Relaxed surfaces of PaB12 (Fm-3m)

Miller indices refer to the conventional cell with roughly a = 7.5 Å. A slab's termination, or an adsorbate's site, needn't be the most stable one. Unless it was free, the lattice is the bulk crystal's, which may come from another functional.

A (311) slab (60 B and 5 Pa atoms), relaxed in r2SCAN with the first 21 atoms held:
65
Lattice="5.3006 0 0 -2.6503 8.7901 0 0 0 26.0731" pbc="T T F"
Pa 0 0 11.14
B 2.65 0.772 11.504
B 1.752 3.752 11.504
B 3.549 3.752 11.504
B -0.898 6.664 11.543
B 0.898 6.664 11.543
B 0.853 2.397 12.27
B 4.447 2.397 12.27
B 1.752 1.043 13.037
B 3.549 1.043 13.037
B 2.65 4.023 13.037
B -1.752 6.921 12.998
B 1.752 6.921 12.998
Pa 0 4.795 13.4
B 1.752 2.668 13.803
B 3.549 2.668 13.803
B 2.65 5.567 13.764
B -1.752 8.546 13.764
B 1.752 8.546 13.764
B -0.853 7.192 14.531
B 0.853 7.192 14.531
B 1.629 1.728 7.916
B 3.263 1.366 8.108
B 0.883 0.188 8.424
B 4.479 0.255 8.465
B 0.285 3.031 8.484
B -1.066 5.843 8.688
B 0.51 6.351 8.725
Pa 2.673 3.926 8.949
B 0.114 4.664 9.099
B -0.827 7.599 9.057
B 4.41 1.98 9.255
B 0.918 7.839 9.259
B 0.847 1.763 9.429
B 1.76 6.394 10.029
B -1.879 6.389 10.062
B 3.531 2.151 10.748
B -0.906 5.022 10.681
B 1.741 2.102 10.804
B 0.912 5.019 10.76
B -0.013 8.028 10.773
B -0.875 2.945 15.228
B 0.008 0.044 15.291
B 0.888 2.895 15.263
B 1.733 5.823 15.307
B 3.518 5.874 15.323
Pa 2.647 0.81 15.584
B -0.019 1.564 16.04
B -0.963 4.571 16.046
B 0.87 4.54 16.08
B -1.705 7.544 16.073
B 1.827 7.451 16.063
B 1.828 3.189 16.722
B 3.488 3.174 16.726
B 4.213 1.77 17.516
B 0.991 7.691 17.551
B -0.797 7.951 17.571
B -0.128 4.875 17.682
B 0.635 1.995 17.828
Pa 2.599 5.614 17.814
B -0.081 6.506 17.973
B -0.639 3.275 18.113
B 1.009 3.708 18.11
B 3.232 0.394 18.161
B 1.663 0.778 18.328

A (111) slab (36 B and 3 Pa atoms), relaxed in r2SCAN with the first 13 atoms held:
39
Lattice="5.3006 0 0 -2.6503 4.5905 0 0 0 27.0166" pbc="T T F"
B -0.898 2.542 12.078
B 0.898 2.542 12.078
B 0 4.098 12.078
Pa 0 0 12.775
B 2.65 0.493 13.472
B 1.752 2.049 13.472
B 3.549 2.049 13.472
B -0.853 1.53 14.939
B 0.853 1.53 14.939
B -1.752 3.086 14.939
B 1.752 3.086 14.939
B -0.898 4.564 14.939
B 0.898 4.564 14.939
B 0 0.923 7.941
B -1.851 4.129 7.941
B 1.851 4.129 7.941
Pa 2.65 1.53 8.518
B 0 2.059 9.152
B -0.867 3.561 9.152
B 0.867 3.561 9.152
B 1.754 0.032 10.612
B 3.547 0.032 10.612
B 0.904 1.503 10.612
B 4.396 1.503 10.612
B 1.801 3.056 10.612
B 3.5 3.056 10.612
B 1.758 1.015 16.392
B 3.543 1.015 16.392
B 2.65 2.561 16.392
Pa 0 3.06 17.151
B 0.877 0.506 17.761
B 4.424 0.506 17.761
B 2.65 3.578 17.761
B 1.776 0.002 19.263
B 3.524 0.002 19.263
B 0.89 1.537 19.263
B 4.411 1.537 19.263
B 1.764 3.051 19.263
B 3.536 3.051 19.263

A (110) slab (96 B and 8 Pa atoms), relaxed in r2SCAN:
104
Lattice="5.3006 0 0 0 14.9924 0 0 0 26.1012" pbc="T T F"
B 4.906 3.786 7.928
Pa 0.008 7.496 7.937
B 4.906 11.206 7.928
B 2.592 7.496 8.514
B 4.551 2.419 8.731
B 0.913 2.898 8.689
B 0.89 4.742 8.723
B 0.89 10.251 8.723
B 0.913 12.094 8.689
B 4.551 12.573 8.731
B 4.503 5.124 8.815
B 4.503 9.868 8.815
B 2.303 0 8.974
B 3.569 1.26 9.42
B 1.719 1.502 9.369
B 1.732 6.16 9.375
B 1.732 8.832 9.375
B 1.719 13.49 9.369
B 3.569 13.733 9.42
B 3.522 6.264 9.478
B 3.522 8.728 9.478
B 5.196 3.797 9.759
B 5.196 11.195 9.759
B 0.905 0 10.117
B 4.467 0 10.278
B 0.849 7.496 10.297
Pa 2.687 3.809 10.432
B 4.444 7.496 10.407
Pa 2.687 11.183 10.432
B 1.779 1.308 11.215
B 1.779 13.684 11.215
B 3.584 1.25 11.256
B 1.76 6.239 11.272
B 3.545 6.243 11.322
B 3.545 8.749 11.322
B 1.76 8.754 11.272
B 3.584 13.742 11.256
B 5.268 3.765 11.396
B 5.268 11.227 11.396
B 2.629 0 12.101
B 0.91 2.453 12.129
B 0.91 12.539 12.129
B 4.401 2.426 12.17
B 0.908 5.063 12.167
B 4.395 5.069 12.213
B 2.654 7.496 12.242
B 0.908 9.93 12.167
B 4.395 9.923 12.213
B 4.401 12.566 12.17
B 1.792 3.752 13.036
Pa 5.298 7.496 13.032
B 1.792 11.241 13.036
Pa 0.003 0 13.069
B 3.509 3.745 13.065
B 3.509 11.248 13.065
B 2.647 0 13.859
B 0.906 2.427 13.888
B 4.393 2.434 13.934
B 0.899 5.07 13.931
B 0.899 9.922 13.931
B 0.906 12.566 13.888
B 4.393 12.559 13.934
B 4.391 5.043 13.972
B 2.672 7.496 14
B 4.391 9.949 13.972
B 0.033 3.731 14.705
B 0.033 11.261 14.705
B 1.756 1.253 14.779
B 3.54 1.257 14.829
B 1.717 6.246 14.845
B 1.717 8.746 14.845
B 1.756 13.739 14.779
B 3.54 13.735 14.829
B 3.521 6.188 14.886
B 3.521 8.805 14.886
B 0.856 0 15.694
Pa 2.614 3.687 15.669
Pa 2.614 11.306 15.669
B 4.452 0 15.804
B 0.834 7.496 15.823
B 4.395 7.496 15.984
B 0.105 3.699 16.342
B 0.105 11.293 16.342
B 1.779 1.232 16.623
B 1.779 13.76 16.623
B 3.569 1.336 16.726
B 3.581 5.994 16.732
B 1.732 6.237 16.681
B 1.732 8.756 16.681
B 3.581 8.998 16.732
B 3.569 13.656 16.726
B 2.997 7.496 17.127
B 0.798 2.372 17.286
B 0.798 12.62 17.286
B 4.41 2.754 17.378
B 4.388 4.598 17.412
B 0.749 5.077 17.37
B 0.749 9.915 17.37
B 4.388 10.394 17.412
B 4.41 12.238 17.378
B 2.708 0 17.587
Pa 5.292 0 18.165
B 0.394 3.71 18.174
B 0.394 11.282 18.174

A (211) slab (84 B and 7 Pa atoms), relaxed in r2SCAN with the first 36 atoms held:
91
Lattice="5.3006 0 0 0 12.9838 0 0 0 26.2111" pbc="T T F"
B 0.853 2.164 11.329
B 4.447 2.164 11.329
Pa 2.65 8.656 11.329
B 0.898 10.82 11.303
B 4.402 10.82 11.303
B 0.898 6.492 11.355
B 4.402 6.492 11.355
B 1.752 0.697 11.848
B 3.549 0.697 11.848
B 0 9.353 11.822
B 0.898 12.287 12.34
B 4.402 12.287 12.34
B 2.65 3.631 12.366
B 1.752 6.492 12.833
B 3.549 6.492 12.833
B 1.752 2.164 12.885
B 3.549 2.164 12.885
Pa 0 4.328 12.859
B 1.797 10.82 12.859
B 3.504 10.82 12.859
B 2.65 5.025 13.352
B 0.898 9.353 13.378
B 4.402 9.353 13.378
B 1.752 7.959 13.871
B 3.549 7.959 13.871
B 0 12.287 13.897
Pa 2.65 0 14.389
B 0.898 2.164 14.363
B 4.402 2.164 14.363
B 0.853 6.492 14.389
B 4.447 6.492 14.389
B 0.898 10.82 14.415
B 4.402 10.82 14.415
B 0 0.697 14.882
B 1.752 5.025 14.908
B 3.549 5.025 14.908
B 0.064 3.544 7.941
B 3.482 11.73 8.136
B 4.575 10.624 8.162
Pa 2.682 4.266 8.382
B 4.215 6.275 8.364
B 0.822 2.246 8.459
B 4.519 2.288 8.468
B 0.514 6.719 8.499
B 0.804 10.316 8.491
B 0.078 5.062 8.635
B 3.619 9.244 8.652
B 1.975 9.286 8.79
B 4.521 7.835 9.085
B 0.965 8.036 9.35
B 2.622 12.292 9.341
B 1.789 2.1 9.795
B 3.519 2.11 9.787
B 1.767 6.481 9.822
B 3.566 10.818 9.797
B 1.754 10.864 9.828
Pa 5.291 12.954 9.824
B 3.428 6.474 9.853
B 2.651 0.666 10.319
B 0.912 5.012 10.299
B 4.4 5.03 10.265
B 1.765 3.627 10.799
B 3.552 3.628 10.791
B 5.286 7.966 10.853
B 0.894 3.626 15.435
B 4.374 3.636 15.424
B 2.62 7.979 15.395
B 3.533 10.796 15.82
B 1.849 2.175 15.877
B 3.516 2.17 15.914
B 3.514 6.514 15.917
B 1.752 10.846 15.934
B 1.763 6.532 15.952
Pa 5.253 8.704 15.951
B 2.672 9.368 16.34
B 4.284 0.598 16.379
B 0.738 0.784 16.694
B 3.326 12.217 16.861
B 5.219 3.618 17.049
B 1.649 12.323 17.11
B 4.774 1.921 17.214
B 0.785 6.377 17.294
B 1.057 2.374 17.377
Pa 2.56 4.426 17.362
B 4.261 10.835 17.45
B 4.362 6.521 17.471
B 0.64 10.954 17.541
B 5.222 5.114 17.762
B 1.914 10.032 17.859
B 3.406 9.385 18.026
B 3.763 7.856 18.16

A (210) slab (84 B and 7 Pa atoms), relaxed in r2SCAN with the first 34 atoms held:
91
Lattice="7.4962 0 0 -3.7481 8.381 0 0 0 27.2334" pbc="T T F"
Pa 0 0 11.642
B 0 2.784 11.614
B 3.748 5.597 11.671
B 2.478 1.136 12.21
B 5.019 1.136 12.21
B -1.271 3.921 12.182
B 1.271 3.921 12.182
B 0 6.676 12.21
B 1.271 2.216 12.75
B 6.226 2.216 12.75
B 0 5.057 12.75
B -1.271 7.813 12.779
B 1.271 7.813 12.779
B 3.748 0.568 13.347
Pa 3.748 3.352 13.318
B 3.748 6.137 13.29
B 0 1.648 13.887
B -1.271 4.489 13.887
B 1.271 4.489 13.887
B -2.478 7.273 13.858
B 2.478 7.273 13.858
B 0 0.028 14.426
B -2.478 5.568 14.426
B 2.478 5.568 14.426
B 1.271 2.784 14.455
B 6.226 2.784 14.455
B 3.748 1.108 14.966
B 0 3.921 15.023
Pa 0 6.705 14.995
B 2.478 2.244 15.534
B 5.019 2.244 15.534
B 3.748 5 15.563
B -2.478 7.841 15.563
B 2.478 7.841 15.563
B -0.774 6.7 8.329
B 0.772 6.701 8.331
Pa 3.748 1.526 8.47
B 3.747 5.215 8.481
B -2.254 5.917 8.808
B 2.253 5.917 8.808
B 0 0.123 8.944
B 1.449 2.763 9.118
B 6.047 2.764 9.118
B 1.313 1.128 9.309
B 6.183 1.129 9.309
B 2.496 4.048 9.304
B 5 4.048 9.304
B 3.748 6.792 9.283
B 0 2.335 9.95
B 0 7.737 9.859
Pa 0 4.979 10.083
B 2.514 0.552 10.441
B 4.982 0.552 10.441
B 3.748 3.386 10.479
B -2.462 6.197 10.596
B 2.462 6.197 10.597
B 3.748 1.733 11.023
B 2.458 4.483 11.095
B 5.038 4.483 11.095
B -1.263 7.26 11.102
B 1.263 7.261 11.102
B 2.439 0.571 16.094
B 5.057 0.571 16.094
B -2.492 6.138 16.109
B 2.492 6.138 16.108
B 3.748 3.401 16.237
B 0 4.517 16.549
Pa 0 1.676 16.691
B 3.748 7.255 16.681
B 3.748 0.045 17.137
B -1.271 5.616 17.145
B 1.271 5.616 17.145
B 2.347 2.9 17.331
B 5.149 2.9 17.331
B 0 6.816 17.629
B 2.535 1.142 17.829
B 4.961 1.142 17.829
B -1.069 4.014 17.808
B 1.069 4.015 17.809
B 3.748 2.482 18.148
Pa 3.748 5.075 18.238
B 3.748 7.613 18.395
B -0.943 6.121 18.865
B 0.943 6.12 18.864
B 1.326 0.54 18.997
B 6.17 0.54 18.997
B -2.186 7.294 19.097
B 2.187 7.293 19.097
B -0.001 3.137 19.214
B 0 1.489 19.435
B 0 4.683 19.398

A (331) slab (72 B and 6 Pa atoms), relaxed in r2SCAN with the first 30 atoms held:
78
Lattice="5.3006 0 0 2.6503 11.5524 0 0 0 25.7893" pbc="T T F"
B 1.752 1.639 11.16
B 3.549 1.639 11.16
B 3.549 9.347 11.189
B 7.052 9.347 11.189
Pa 2.65 4.256 11.466
B 4.402 10.718 11.743
B 6.199 10.718 11.743
B 1.752 6.874 11.772
B 3.549 6.874 11.772
B 0.853 0.608 12.326
B 4.447 0.608 12.326
B 5.301 4.452 12.297
B 2.65 8.317 12.355
B 1.752 2.051 12.909
B 3.549 2.051 12.909
B 4.402 5.895 12.88
B 6.199 5.895 12.88
Pa 5.301 8.512 13.186
B 0.898 3.421 13.463
B 4.402 3.421 13.463
B 4.402 11.13 13.492
B 6.199 11.13 13.492
B 1.797 4.864 14.046
B 3.504 4.864 14.046
B 2.65 8.708 14.017
B 2.65 1.02 14.075
B 4.402 6.307 14.629
B 6.199 6.307 14.629
B 3.549 10.151 14.6
B 7.052 10.151 14.6
B 1.841 1.065 8.05
B 3.46 1.065 8.05
Pa 5.301 7.323 8.199
B 0.832 2.315 8.281
B 4.468 2.315 8.281
B 4.511 9.877 8.466
B 6.09 9.877 8.466
B 2.65 7.473 8.827
B 1.78 3.701 8.926
B 3.52 3.701 8.926
B 5.301 11.346 8.915
B 4.446 5.107 9.415
B 6.156 5.107 9.415
B 3.524 8.901 9.402
B 7.078 8.901 9.402
Pa 5.301 0.021 9.757
B 1.755 6.475 9.993
B 3.545 6.475 9.993
B 0.87 2.598 10.089
B 4.431 2.598 10.089
B 2.65 0.217 10.625
B 5.301 4.064 10.622
B 4.45 7.902 10.615
B 6.151 7.902 10.615
Pa 5.301 1.251 14.834
B 0.901 3.768 15.223
B 4.4 3.768 15.223
B 3.555 7.704 15.19
B 7.047 7.704 15.19
B 2.65 1.452 15.63
B 5.301 5.173 15.76
B 4.406 9.274 16.014
B 6.195 9.274 16.014
B 1.756 2.721 16.366
B 3.545 2.721 16.366
B 3.54 10.817 16.354
B 7.061 10.817 16.354
Pa 2.65 5.445 16.606
B 1.753 0.74 16.906
B 3.548 0.74 16.906
B 3.522 8.063 17.004
B 7.079 8.063 17.004
B 2.65 9.52 17.004
B 5.301 5.724 17.355
B 0.783 1.965 17.601
B 4.518 1.965 17.601
B 4.494 7.019 17.782
B 6.107 7.019 17.782

A (211) slab (84 B and 7 Pa atoms), relaxed in r2SCAN with the first 39 atoms held:
91
Lattice="5.3006 0 0 0 12.9838 0 0 0 26.7038" pbc="T T F"
B 0.898 2.164 11.329
B 4.402 2.164 11.329
Pa 2.65 4.328 11.303
B 0.898 6.492 11.277
B 4.402 6.492 11.277
B 0.853 10.82 11.303
B 4.447 10.82 11.303
B 0 5.025 11.796
B 1.752 9.353 11.822
B 3.549 9.353 11.822
B 0.898 7.959 12.314
B 4.402 7.959 12.314
B 2.65 12.287 12.34
Pa 0 0 12.833
B 1.752 2.164 12.807
B 3.549 2.164 12.807
B 1.797 6.492 12.833
B 3.504 6.492 12.833
B 1.752 10.82 12.859
B 3.549 10.82 12.859
B 2.65 0.697 13.326
B 0.898 5.025 13.352
B 4.402 5.025 13.352
B 1.752 3.631 13.845
B 3.549 3.631 13.845
B 0 7.959 13.871
B 0.898 10.82 14.337
B 4.402 10.82 14.337
B 0.853 2.164 14.363
B 4.447 2.164 14.363
B 0.898 6.492 14.389
B 4.402 6.492 14.389
Pa 2.65 8.656 14.363
B 1.752 0.697 14.882
B 3.549 0.697 14.882
B 0 9.353 14.856
B 2.65 3.631 15.401
B 0.898 12.287 15.375
B 4.402 12.287 15.375
B 0 12.094 7.599
B 0 0.757 7.704
Pa 2.65 12.904 8.321
B 0.814 10.967 8.399
B 4.487 10.967 8.399
B 0.868 1.862 8.522
B 4.432 1.862 8.522
B 1.787 5.002 8.795
B 3.514 5.002 8.795
B 0.867 3.597 9.2
B 4.433 3.597 9.2
B 2.65 7.776 9.623
B 1.687 6.431 9.719
B 3.613 6.431 9.719
B 1.771 10.762 9.731
B 3.529 10.762 9.731
B 1.821 2.137 9.821
B 3.479 2.137 9.821
Pa 0 8.631 9.859
B 2.65 9.321 10.246
B 0.911 0.726 10.283
B 4.389 0.726 10.283
B 1.75 12.283 10.728
B 3.551 12.283 10.728
B 0 3.628 10.801
B 1.826 10.845 15.829
B 3.474 10.845 15.829
B 1.758 2.192 15.894
B 3.543 2.192 15.894
Pa 0 4.381 15.868
B 1.731 6.473 15.939
B 3.57 6.473 15.939
B 2.65 5.038 16.268
B 0.884 9.43 16.43
B 4.416 9.43 16.43
B 1.816 8.075 16.935
B 3.485 8.075 16.935
B 0 12.366 17.069
B 0.894 10.978 17.231
B 4.407 10.978 17.231
Pa 2.65 0.097 17.331
B 0.925 2.253 17.416
B 4.375 2.253 17.416
B 0.824 6.771 17.49
B 4.477 6.771 17.49
B 0 0.916 17.58
B 1.755 5.327 17.692
B 3.546 5.327 17.692
B 0.818 3.984 18.362
B 4.483 3.984 18.362
B 1.851 2.828 18.727
B 3.449 2.828 18.727

A (100) slab (36 B and 3 Pa atoms), relaxed in r2SCAN with the first 13 atoms held:
39
Lattice="5.3006 0 0 0 5.3006 0 0 0 25.4737" pbc="T T F"
B 0.898 0.898 11.498
B 4.402 0.898 11.498
B 0.898 4.402 11.498
B 4.402 4.402 11.498
B 1.752 1.752 12.705
B 3.549 1.752 12.705
B 1.752 3.549 12.705
B 3.549 3.549 12.705
Pa 0 0 13.976
B 2.65 0.853 13.976
B 0.853 2.65 13.976
B 4.447 2.65 13.976
B 2.65 4.447 13.976
B 3.252 2.049 7.849
B 1.653 1.65 7.873
B 2.051 3.25 7.852
B 3.651 3.647 7.873
B 0.678 0.677 8.765
B 4.624 4.622 8.765
B 4.264 1.036 8.923
B 1.039 4.262 8.926
B 3.508 0.018 10.212
B 5.283 1.793 10.212
B 0.018 3.506 10.213
B 1.794 5.283 10.213
Pa 2.649 2.652 10.378
B 3.547 1.753 15.212
B 1.757 3.544 15.239
B 1.755 1.751 15.253
B 3.549 3.546 15.253
B 4.432 0.869 16.353
B 0.924 0.923 16.526
B 4.378 4.377 16.526
B 0.99 4.31 16.573
B 2.052 0.041 17.457
B 5.259 3.249 17.457
Pa 2.675 2.626 17.565
B 3.683 0.203 17.744
B 5.098 1.618 17.744

A (511) slab (96 B and 8 Pa atoms), relaxed in r2SCAN with the first 39 atoms held:
104
Lattice="5.3006 0 0 -2.6503 13.7714 0 0 0 27.0411" pbc="T T F"
B 1.752 3.069 11.638
B 3.549 3.069 11.638
B -0.853 7.651 11.613
B 0.853 7.651 11.613
B -1.752 12.233 11.589
B 1.752 12.233 11.589
B 0.898 0.19 12.078
B 4.402 0.19 12.078
B 2.65 9.38 12.102
Pa 0 10.201 12.335
B 1.752 6.44 12.591
B 3.549 6.44 12.591
B 2.65 11.022 12.567
B 0.898 3.562 13.032
B 4.402 3.562 13.032
B 1.752 8.169 13.081
B 3.549 8.169 13.081
B -0.853 12.751 13.056
B 0.853 12.751 13.056
B 0 0.709 13.545
B -0.898 5.291 13.521
B 0.898 5.291 13.521
Pa 2.65 1.53 13.777
B 0 2.351 14.01
B -1.752 11.541 14.034
B 1.752 11.541 14.034
B 1.797 4.08 14.499
B 3.504 4.08 14.499
B -0.898 8.662 14.474
B 0.898 8.662 14.474
B -1.752 13.27 14.523
B 1.752 13.27 14.523
B 0 5.809 14.988
B -0.898 10.391 14.963
B 0.898 10.391 14.963
Pa 2.65 6.631 15.22
B 0.898 2.87 15.477
B 4.402 2.87 15.477
B 0 7.452 15.452
B 2.635 11.313 8.109
B 4.323 4.766 8.244
B 0.001 8.008 8.162
Pa 2.673 8.731 8.196
B 0.597 5.184 8.327
B -0.016 9.687 8.383
B -1.101 11.23 8.531
B 1.074 11.241 8.524
B -0.772 6.545 8.701
B 1.007 6.771 8.674
B 2.013 2.235 8.898
B 3.663 1.815 8.996
B 3.305 3.606 8.95
B 1.579 3.863 9.173
B -0.037 12.658 9.193
B 2.56 0.635 9.431
Pa 2.615 13.676 9.456
B -0.923 9.978 9.819
B 0.905 9.997 9.817
B 3.601 7.082 10.137
B 1.834 7.16 10.146
B 0.839 2.611 10.201
B 4.486 2.585 10.235
B -0.91 11.693 10.28
B 0.882 11.715 10.272
B 2.648 4.28 10.627
B 3.526 8.822 10.657
B 1.774 8.864 10.667
B 3.535 1.31 11.034
Pa -0.004 5.118 10.955
B 1.706 1.312 11.075
B 2.669 5.912 11.121
B 4.397 4.602 15.89
B 1.788 9.208 15.944
B 3.496 9.22 15.937
B -0.908 13.755 15.923
B 0.879 13.756 15.885
B 0.878 4.586 15.96
B 3.552 1.74 16.44
B 1.732 1.782 16.493
B -0.004 10.892 16.455
Pa 2.656 11.784 16.609
B -1.013 7.92 16.843
B 0.014 12.537 16.873
B 0.772 8.049 16.999
B 3.467 5.116 17.175
B 0.741 0.501 17.335
B 4.395 0.469 17.333
B 1.712 5.047 17.418
B 0.986 9.731 17.445
B -0.749 9.523 17.452
B 3.348 6.782 17.813
B 1.643 6.891 17.919
B 2.744 2.45 18.014
Pa -0.045 3.123 18.029
B -0.701 13.482 18.295
B 2.881 4.123 18.375
B 0.483 5.809 18.448
B 1.589 1.336 18.512
B 3.367 9.719 18.527
B 0.902 13.048 18.471
B 3.2 0.886 18.665
B 4.16 5.423 18.698
B 1.93 10.208 18.847
B 1.434 11.642 19.065

A (511) slab (96 B and 8 Pa atoms), relaxed in r2SCAN with the first 38 atoms held:
104
Lattice="5.3006 0 0 -2.6503 13.7714 0 0 0 27.0901" pbc="T T F"
B 1.752 6.44 11.638
B 3.549 6.44 11.638
B 2.65 11.022 11.613
B 0.898 3.562 12.078
B 4.402 3.562 12.078
B 1.752 8.169 12.127
B 3.549 8.169 12.127
B -0.853 12.751 12.102
B 0.853 12.751 12.102
B 0 0.709 12.591
B -0.898 5.291 12.567
B 0.898 5.291 12.567
Pa 2.65 1.53 12.824
B 0 2.351 13.056
B -1.752 11.541 13.081
B 1.752 11.541 13.081
B 1.797 4.08 13.545
B 3.504 4.08 13.545
B -0.898 8.662 13.521
B 0.898 8.662 13.521
B -1.752 13.27 13.57
B 1.752 13.27 13.57
B 0 5.809 14.034
B -0.898 10.391 14.01
B 0.898 10.391 14.01
Pa 2.65 6.631 14.266
B 0.898 2.87 14.523
B 4.402 2.87 14.523
B 0 7.452 14.499
B 0.898 4.599 15.012
B 4.402 4.599 15.012
B 1.797 9.181 14.988
B 3.504 9.181 14.988
B -0.898 13.763 14.963
B 0.898 13.763 14.963
B 1.752 1.72 15.452
B 3.549 1.72 15.452
B 0 10.91 15.477
B -1.625 11.384 7.925
B 2.094 2.135 7.999
B 2.045 11.06 8.18
B 3.317 3.325 8.325
B 1.779 3.658 8.277
B -0.268 12.768 8.302
Pa -2.641 13.72 8.597
B 2.532 0.646 8.652
B -0.882 9.963 8.681
B 0.821 10.036 8.72
B 4.487 2.557 9.232
B 0.903 11.85 9.209
B 0.831 2.554 9.252
B 3.739 6.961 9.331
B 2.197 7.462 9.375
B -0.84 11.653 9.414
B 3.492 8.707 9.511
B 2.569 4.276 9.704
B 1.726 8.986 9.698
Pa -0.028 5.049 9.964
B 3.55 1.28 10.071
B 1.734 1.313 10.178
B 2.609 5.91 10.165
B 1.744 3.04 10.739
B 3.529 3.065 10.672
B -0.772 7.644 10.693
B 0.903 7.643 10.66
B -1.747 12.228 10.698
B 1.766 12.264 10.65
B 0.889 0.187 11.133
B 4.393 0.198 11.122
B 2.663 9.395 11.163
Pa 0.004 10.19 11.391
Pa 2.639 11.716 15.632
B -0.007 12.53 15.916
B -0.891 7.978 15.976
B 0.893 8.009 15.966
B 0.84 0.522 16.413
B 4.47 0.533 16.417
B 1.742 5.11 16.416
B 3.563 5.076 16.395
B -0.837 9.702 16.453
B 0.937 9.755 16.455
B 2.62 2.252 16.873
B 3.561 6.835 16.938
B 1.702 6.867 16.919
Pa -0.023 3.076 17.249
B 2.645 3.878 17.309
B -1.095 12.935 17.291
B 0.62 13.131 17.533
B 3.65 1.044 17.801
B -0.766 5.647 17.847
B 1.965 0.655 17.928
B 0.876 5.666 17.86
B -1.645 10.235 17.879
B 1.835 10.43 17.862
B -2.079 11.787 18.221
B 2.593 7.535 18.345
B 1.618 12.088 18.332
Pa -0.039 8.267 18.394
B 2.617 9.112 18.446
B 2.584 1.811 18.812
B 3.589 4.557 18.792
B 3.151 6.124 18.83
B 1.912 4.793 18.868
B 2.572 3.364 19.197

A (331) slab (72 B and 6 Pa atoms), relaxed in r2SCAN:
78
Lattice="5.3006 0 0 2.6503 11.5524 0 0 0 25.8769" pbc="T T F"
B 1.886 0.603 8.067
B 3.534 1.204 8.164
B 3.812 2.753 8.214
B 2.119 2.213 8.348
B 6.078 5.118 8.454
B 4.679 5.884 8.612
B 4.674 4.023 8.755
Pa 5.253 8.498 8.772
B 1.202 3.554 8.876
B 6.059 11.221 8.925
B 4.368 10.995 9.128
B 2.589 8.687 9.394
B 1.925 4.9 9.646
B 2.602 0.966 9.682
B 3.605 5.005 9.694
B 7.006 10.136 9.919
B 6.137 6.251 10.011
B 3.451 10.073 10.09
B 4.423 6.456 10.194
Pa 5.316 1.206 10.268
B 7.006 7.67 10.536
B 3.485 7.768 10.649
B 0.949 3.784 10.689
B 4.479 3.819 10.661
B 6.114 9.116 11.155
B 2.643 1.432 11.257
B 5.33 5.252 11.287
B 4.413 9.144 11.267
B 3.587 2.843 11.744
B 7.042 10.578 11.731
B 1.78 2.857 11.82
B 3.532 10.588 11.817
Pa 2.688 5.494 12.128
B 3.556 0.37 12.335
B 1.743 0.388 12.387
B 3.535 8.109 12.411
B 7.039 8.082 12.361
B 4.455 1.817 12.917
B 5.336 5.648 12.922
B 0.845 1.831 12.96
B 2.615 9.553 12.954
B 1.745 3.278 13.542
B 3.557 3.26 13.49
B 4.416 7.091 13.466
B 6.212 7.119 13.515
Pa 5.263 9.707 13.749
B 1.714 0.805 14.133
B 3.52 0.791 14.057
B 4.419 4.612 14.06
B 6.21 4.623 14.146
B 2.657 2.216 14.619
B 3.538 6.056 14.61
B 2.621 9.949 14.59
B 1.837 6.085 14.722
B 4.466 7.432 15.228
B 3.472 11.382 15.216
B 7.002 11.416 15.188
B 6.246 7.531 15.341
Pa 5.286 2.442 15.609
B 3.528 8.744 15.683
B 4.5 5.128 15.787
B 7.114 8.949 15.866
B 6.246 5.064 15.958
B 2.699 2.682 16.195
B 4.346 10.195 16.183
B 6.025 10.301 16.23
B 5.362 6.514 16.483
B 3.583 4.206 16.749
B 4.098 0.094 17.001
B 1.892 3.98 16.952
Pa 2.698 6.703 17.105
B 3.277 11.178 17.122
B 3.272 9.317 17.265
B 7.174 10.083 17.423
B 3.182 1.436 17.529
B 1.489 0.895 17.663
B 1.767 2.444 17.713
B 3.414 3.046 17.81
